Relaxed surfaces of Pa2PtAl3 (P63/mmc)

Miller indices refer to the conventional cell with roughly a = 5.6 Å, c = 8.4 Å. A slab's termination, or an adsorbate's site, needn't be the most stable one. Unless it was free, the lattice is the bulk crystal's, which may come from another functional.

A (10-10) slab with Al6 beyond the crystal's formula (Al18Pa8Pt4), relaxed in r2SCAN:
30
Lattice="5.6012 0 0 0 8.3439 0 0 0 26.8276" pbc="T T F"
Al 1.465 2.291 7.847
Al 4.137 2.291 7.847
Al 2.801 0.07 8.635
Pt 2.801 4.185 8.903
Al 1.349 6.247 9.303
Al 4.253 6.247 9.303
Pa 0 0.714 10.078
Pa 0 3.482 10.183
Al 2.801 2.081 10.337
Pa 2.801 4.928 11.769
Al 0 6.266 11.764
Pa 2.801 7.616 11.827
Al 1.382 2.086 12.616
Al 4.22 2.086 12.616
Pt 0 0 13.414
Pt 0 4.172 13.414
Al 1.382 6.258 14.212
Al 4.22 6.258 14.212
Pa 2.801 0.728 15
Al 0 2.078 15.063
Pa 2.801 3.416 15.059
Al 2.801 6.263 16.491
Pa 0 4.862 16.645
Pa 0 7.63 16.75
Al 1.349 2.097 17.525
Al 4.253 2.097 17.525
Pt 2.801 4.159 17.925
Al 2.801 8.274 18.193
Al 1.465 6.053 18.98
Al 4.137 6.053 18.98

A (10-10) slab with Al20Pa4 beyond the crystal's formula (Al38Pa16Pt6), relaxed in r2SCAN:
60
Lattice="5.6012 0 0 0 16.6878 0 0 0 26.8276" pbc="T T F"
Al 1.413 10.425 7.793
Al 4.188 10.425 7.793
Al 1.459 2.296 7.868
Al 4.142 2.296 7.868
Al 2.801 0.066 8.626
Al 2.801 12.524 8.633
Al 2.801 8.343 8.671
Pt 2.801 4.174 8.935
Al 1.342 6.218 9.351
Al 4.259 6.218 9.351
Al 1.328 14.631 9.381
Al 4.273 14.631 9.381
Pa 0 0.74 10.097
Pa 0 9.002 10.077
Pa 0 11.831 10.07
Pa 0 3.49 10.215
Al 2.801 10.434 10.298
Al 2.801 2.078 10.353
Pa 2.801 4.92 11.822
Al 0 6.246 11.801
Pa 2.801 13.256 11.772
Al 0 14.619 11.776
Pa 2.801 15.966 11.79
Pa 2.801 7.615 11.855
Al 1.384 2.085 12.627
Al 4.217 2.085 12.627
Al 1.374 10.43 12.574
Al 4.227 10.43 12.574
Pt 0 12.518 13.349
Pt 0 0 13.414
Pt 0 8.344 13.414
Pt 0 4.17 13.478
Al 1.384 14.603 14.201
Al 4.217 14.603 14.201
Al 1.374 6.258 14.253
Al 4.227 6.258 14.253
Pa 2.801 0.722 15.038
Pa 2.801 9.073 14.973
Al 0 10.442 15.027
Pa 2.801 11.767 15.006
Al 0 2.068 15.051
Pa 2.801 3.432 15.055
Al 2.801 6.254 16.53
Al 2.801 14.61 16.475
Pa 0 13.198 16.613
Pa 0 15.948 16.731
Pa 0 4.857 16.758
Pa 0 7.685 16.751
Al 1.328 2.057 17.446
Al 4.273 2.057 17.446
Al 1.342 10.47 17.477
Al 4.259 10.47 17.477
Pt 2.801 12.513 17.893
Al 2.801 4.164 18.195
Al 2.801 8.344 18.157
Al 2.801 16.622 18.201
Al 1.413 6.263 19.035
Al 4.188 6.263 19.035
Al 1.459 14.392 18.96
Al 4.142 14.392 18.96

A (10-10) slab with Al14Pa4 beyond the crystal's formula (Al20Pa8Pt2), relaxed in r2SCAN:
30
Lattice="5.6012 0 0 0 8.3439 0 0 0 26.8276" pbc="T T F"
Al 1.413 2.086 7.796
Al 4.188 2.086 7.796
Al 2.801 4.177 8.665
Al 2.801 8.339 8.665
Al 1.324 6.258 9.434
Al 4.277 6.258 9.434
Pa 0 0.69 10.091
Pa 0 3.482 10.091
Al 2.801 2.086 10.311
Pa 2.801 4.898 11.826
Al 0 6.258 11.815
Pa 2.801 7.618 11.826
Al 1.376 2.086 12.583
Al 4.225 2.086 12.583
Pt 0 0 13.414
Pt 0 4.172 13.414
Al 1.376 6.258 14.245
Al 4.225 6.258 14.245
Pa 2.801 0.726 15.002
Al 0 2.086 15.012
Pa 2.801 3.446 15.002
Al 2.801 6.258 16.516
Pa 0 4.862 16.737
Pa 0 7.654 16.737
Al 1.324 2.086 17.393
Al 4.277 2.086 17.393
Al 2.801 0.005 18.162
Al 2.801 4.167 18.162
Al 1.413 6.258 19.032
Al 4.188 6.258 19.032

A (10-10) slab with Al10Pt2 beyond the crystal's formula (Al34Pa16Pt10), relaxed in r2SCAN:
60
Lattice="5.6012 0 0 0 16.6878 0 0 0 26.8276" pbc="T T F"
Al 1.461 2.275 7.847
Al 4.141 2.275 7.847
Al 1.495 10.438 7.922
Al 4.106 10.438 7.922
Al 2.801 0.055 8.628
Pt 2.801 4.172 8.895
Pt 2.801 8.396 8.875
Pt 2.801 12.48 8.883
Al 1.385 6.28 9.235
Al 4.217 6.28 9.235
Al 1.355 14.564 9.296
Al 4.246 14.564 9.296
Pa 0 0.713 10.068
Pa 0 9.013 10.143
Pa 0 3.52 10.165
Pa 0 11.809 10.154
Al 2.801 2.073 10.332
Al 2.801 10.431 10.369
Al 0 6.267 11.746
Pa 2.801 4.929 11.789
Pa 2.801 7.61 11.807
Pa 2.801 13.253 11.778
Al 0 14.601 11.763
Pa 2.801 15.951 11.813
Al 1.382 2.081 12.611
Al 4.219 2.081 12.611
Al 1.389 10.433 12.626
Al 4.212 10.433 12.626
Pt 0 0 13.414
Pt 0 4.167 13.392
Pt 0 8.344 13.414
Pt 0 12.52 13.436
Al 1.389 6.255 14.202
Al 4.212 6.255 14.202
Al 1.382 14.607 14.216
Al 4.219 14.607 14.216
Pa 2.801 0.736 15.015
Pa 2.801 9.078 15.021
Pa 2.801 11.759 15.039
Al 0 2.087 15.065
Pa 2.801 3.435 15.05
Al 0 10.421 15.082
Al 2.801 6.257 16.459
Al 2.801 14.615 16.495
Pa 0 4.879 16.673
Pa 0 7.675 16.684
Pa 0 13.168 16.662
Pa 0 15.975 16.759
Al 1.355 2.124 17.531
Al 4.246 2.124 17.531
Al 1.385 10.408 17.593
Al 4.217 10.408 17.593
Pt 2.801 4.208 17.945
Pt 2.801 12.516 17.933
Pt 2.801 8.292 17.953
Al 2.801 16.633 18.2
Al 1.495 6.249 18.905
Al 4.106 6.249 18.905
Al 1.461 14.413 18.981
Al 4.141 14.413 18.981

A (10-10) slab with Al4Pt2 beyond the crystal's formula (Al34Pa20Pt12), relaxed in r2SCAN:
66
Lattice="5.6012 0 0 0 16.6878 0 0 0 28.4537" pbc="T T F"
Al 2.801 6.264 7.84
Pa 0 4.966 7.918
Pa 0 7.561 7.925
Al 1.454 2.024 8.671
Al 4.148 2.024 8.671
Al 1.451 10.492 8.682
Al 4.15 10.492 8.682
Pt 2.801 4.136 9.361
Pt 2.801 8.383 9.375
Pt 2.801 0.048 9.678
Pt 2.801 12.464 9.688
Al 1.391 14.6 10.03
Al 4.21 14.6 10.03
Al 1.392 6.255 10.209
Al 4.209 6.255 10.209
Pa 0 0.654 10.982
Pa 0 3.402 10.99
Pa 0 9.113 11.005
Pa 0 11.858 10.998
Al 2.801 2.145 11.098
Al 2.801 10.373 11.116
Pa 2.801 4.886 12.586
Al 0 6.26 12.591
Pa 2.801 7.619 12.582
Pa 2.801 13.269 12.609
Al 0 14.601 12.574
Pa 2.801 15.946 12.607
Al 1.399 2.079 13.43
Al 4.202 2.079 13.43
Al 1.398 10.436 13.444
Al 4.203 10.436 13.444
Pt 0 0 14.227
Pt 0 4.163 14.199
Pt 0 8.344 14.227
Pt 0 12.524 14.255
Al 1.398 6.251 15.009
Al 4.203 6.251 15.009
Al 1.399 14.609 15.024
Al 4.202 14.609 15.024
Pa 2.801 0.742 15.847
Pa 2.801 3.419 15.845
Al 0 2.087 15.88
Pa 2.801 9.068 15.871
Al 0 10.428 15.863
Pa 2.801 11.802 15.868
Al 2.801 6.315 17.338
Pa 0 7.575 17.449
Al 2.801 14.542 17.355
Pa 0 4.829 17.455
Pa 0 13.286 17.464
Pa 0 16.034 17.472
Al 1.392 10.433 18.245
Al 4.209 10.433 18.245
Al 1.391 2.088 18.423
Al 4.21 2.088 18.423
Pt 2.801 4.224 18.766
Pt 2.801 16.64 18.776
Pt 2.801 8.305 19.079
Pt 2.801 12.552 19.092
Al 1.451 6.196 19.771
Al 4.15 6.196 19.771
Al 1.454 14.664 19.783
Al 4.148 14.664 19.783
Pa 0 9.127 20.528
Pa 0 11.722 20.535
Al 2.801 10.424 20.614

A (10-10) slab with Al4Pt2 beyond the crystal's formula (Al16Pa8Pt6), relaxed in r2SCAN:
30
Lattice="5.6012 0 0 0 8.3439 0 0 0 26.8276" pbc="T T F"
Al 1.492 2.086 7.918
Al 4.109 2.086 7.918
Pt 2.801 0.04 8.874
Pt 2.801 4.132 8.874
Al 1.391 6.258 9.243
Al 4.21 6.258 9.243
Pa 0 0.671 10.138
Pa 0 3.501 10.138
Al 2.801 2.086 10.36
Al 0 6.258 11.743
Pa 2.801 4.91 11.799
Pa 2.801 7.606 11.799
Al 1.389 2.086 12.622
Al 4.212 2.086 12.622
Pt 0 0 13.414
Pt 0 4.172 13.414
Al 1.389 6.258 14.206
Al 4.212 6.258 14.206
Pa 2.801 0.738 15.028
Pa 2.801 3.434 15.028
Al 0 2.086 15.084
Al 2.801 6.258 16.468
Pa 0 4.843 16.69
Pa 0 7.673 16.69
Al 1.391 2.086 17.584
Al 4.21 2.086 17.584
Pt 2.801 4.212 17.954
Pt 2.801 8.304 17.954
Al 1.492 6.258 18.91
Al 4.109 6.258 18.91

A (10-10) slab with Al6Pa4 beyond the crystal's formula (Al18Pa12Pt4), relaxed in r2SCAN:
34
Lattice="5.6012 0 0 0 8.3439 0 0 0 28.4263" pbc="T T F"
Al 1.457 6.258 7.848
Al 4.144 6.258 7.848
Pa 2.801 0.756 8.604
Al 0 2.086 8.641
Pa 2.801 3.416 8.604
Pa 0 4.897 10.157
Al 2.801 6.258 10.209
Pa 0 7.619 10.157
Al 1.399 2.086 10.995
Al 4.202 2.086 10.995
Pt 2.801 0.007 11.758
Pt 2.801 4.165 11.758
Al 1.384 6.258 12.601
Al 4.217 6.258 12.601
Pa 0 0.726 13.424
Al 2.801 2.086 13.421
Pa 0 3.446 13.424
Pa 2.801 4.898 15.003
Al 0 6.258 15.005
Pa 2.801 7.618 15.003
Al 1.417 2.086 15.826
Al 4.184 2.086 15.826
Pt 0 4.179 16.668
Pt 0 8.336 16.668
Al 1.401 6.258 17.431
Al 4.2 6.258 17.431
Al 0 2.086 18.217
Pa 2.801 0.725 18.269
Pa 2.801 3.447 18.269
Pa 0 4.928 19.822
Al 2.801 6.258 19.785
Pa 0 7.588 19.822
Al 1.343 2.086 20.578
Al 4.258 2.086 20.578

A (10-10) slab with Al10Pa4 beyond the crystal's formula (Al16Pa8Pt2), relaxed in r2SCAN:
26
Lattice="5.6012 0 0 0 8.3439 0 0 0 25.2016" pbc="T T F"
Al 0 0.009 7.904
Al 0 4.163 7.904
Al 1.467 6.258 8.576
Al 4.134 6.258 8.576
Pa 2.801 0.71 9.311
Pa 2.801 3.462 9.311
Al 0 2.086 9.441
Pa 0 4.899 11.023
Al 2.801 6.258 10.992
Pa 0 7.617 11.023
Al 1.418 2.086 11.767
Al 4.183 2.086 11.767
Pt 2.801 0 12.601
Pt 2.801 4.172 12.601
Al 1.418 6.258 13.434
Al 4.183 6.258 13.434
Pa 0 0.727 14.178
Al 2.801 2.086 14.21
Pa 0 3.445 14.178
Al 0 6.258 15.76
Pa 2.801 4.882 15.891
Pa 2.801 7.634 15.891
Al 1.467 2.086 16.626
Al 4.134 2.086 16.626
Al 0 4.181 17.298
Al 0 8.335 17.298

A (10-10) slab with Al16Pa8 beyond the crystal's formula (Al40Pa24Pt8), relaxed in r2SCAN:
72
Lattice="8.3439 0 0 0 11.2024 0 0 0 30.0524" pbc="T T F"
Al 4.174 0 7.899
Al 8.341 0 7.899
Al 6.258 1.517 8.518
Al 6.258 9.686 8.519
Al 6.258 4.172 8.71
Al 6.258 7.03 8.71
Al 2.086 0 9.432
Pa 0.734 2.786 9.36
Pa 3.438 2.786 9.36
Pa 0.735 8.414 9.357
Pa 3.437 8.414 9.357
Al 2.086 5.6 9.458
Pa 4.912 0.001 10.995
Pa 7.604 0.001 10.995
Al 6.258 2.82 11.012
Pa 4.886 5.601 11.008
Pa 7.63 5.601 11.008
Al 6.258 8.383 11.01
Al 2.086 1.413 11.793
Al 2.086 4.197 11.791
Al 2.086 7.006 11.788
Al 2.086 9.789 11.79
Pt 0.008 2.808 12.585
Pt 4.164 2.808 12.585
Pt 0.009 8.395 12.585
Pt 4.163 8.395 12.585
Al 6.258 1.394 13.417
Al 6.258 4.21 13.429
Al 6.258 6.989 13.423
Al 6.258 9.812 13.411
Pa 0.722 0.001 14.218
Pa 3.45 0.001 14.218
Al 2.086 2.798 14.233
Pa 0.731 5.601 14.231
Pa 3.441 5.601 14.231
Al 2.086 8.404 14.226
Al 6.258 0.002 15.819
Pa 4.894 2.8 15.834
Pa 7.622 2.8 15.834
Al 6.258 5.599 15.827
Pa 4.903 8.402 15.821
Pa 7.613 8.402 15.821
Al 2.086 1.406 16.635
Al 2.086 4.191 16.641
Al 2.086 7.014 16.63
Al 2.086 9.793 16.624
Pt 4.181 5.608 17.468
Pt 8.335 5.608 17.468
Pt 4.18 11.195 17.467
Pt 8.336 11.195 17.467
Al 6.258 1.388 18.259
Al 6.258 4.214 18.262
Al 6.258 6.997 18.264
Al 6.258 9.806 18.262
Al 2.086 5.62 19.042
Pa 0.714 8.402 19.044
Pa 3.458 8.402 19.044
Al 2.086 11.183 19.04
Pa 0.74 2.8 19.058
Pa 3.432 2.8 19.058
Al 6.258 2.801 20.621
Al 6.258 8.403 20.595
Pa 4.906 0.014 20.692
Pa 7.61 0.014 20.692
Pa 4.906 5.589 20.696
Pa 7.609 5.589 20.696
Al 2.086 6.973 21.343
Al 2.086 9.831 21.343
Al 2.086 1.284 21.534
Al 2.086 4.317 21.534
Al 0.002 2.8 22.154
Al 4.169 2.8 22.154

A (10-10) slab with AlPa2Pt3 beyond the crystal's formula (Al16Pa12Pt8), relaxed in r2SCAN:
36
Lattice="5.6012 0 0 0 8.3439 0 0 0 28.4537" pbc="T T F"
Al 2.898 6.258 7.828
Pa 0.112 4.921 7.903
Pa 0.112 7.595 7.903
Pt 0.96 2.086 8.507
Al 3.942 2.086 8.526
Pt 2.828 4.181 9.42
Pt 2.828 8.335 9.42
Al 1.411 6.258 10.215
Al 4.241 6.258 10.187
Pa 5.579 0.744 10.982
Al 2.771 2.086 10.989
Pa 5.579 3.428 10.982
Pa 2.806 4.9 12.6
Al 0.006 6.258 12.626
Pa 2.806 7.616 12.6
Al 1.393 2.086 13.411
Al 4.196 2.086 13.403
Pt 0 0 14.227
Pt 0 4.172 14.227
Al 4.208 6.258 15.043
Al 1.405 6.258 15.051
Al 5.596 2.086 15.827
Pa 2.796 0.728 15.854
Pa 2.796 3.444 15.854
Pa 0.022 4.915 17.472
Al 2.831 6.258 17.465
Pa 0.022 7.6 17.472
Al 4.19 2.086 18.238
Al 1.36 2.086 18.267
Pt 2.773 0.009 19.034
Pt 2.773 4.163 19.034
Al 1.659 6.258 19.928
Pt 4.641 6.258 19.947
Pa 5.489 0.749 20.551
Al 2.703 2.086 20.625
Pa 5.489 3.423 20.551
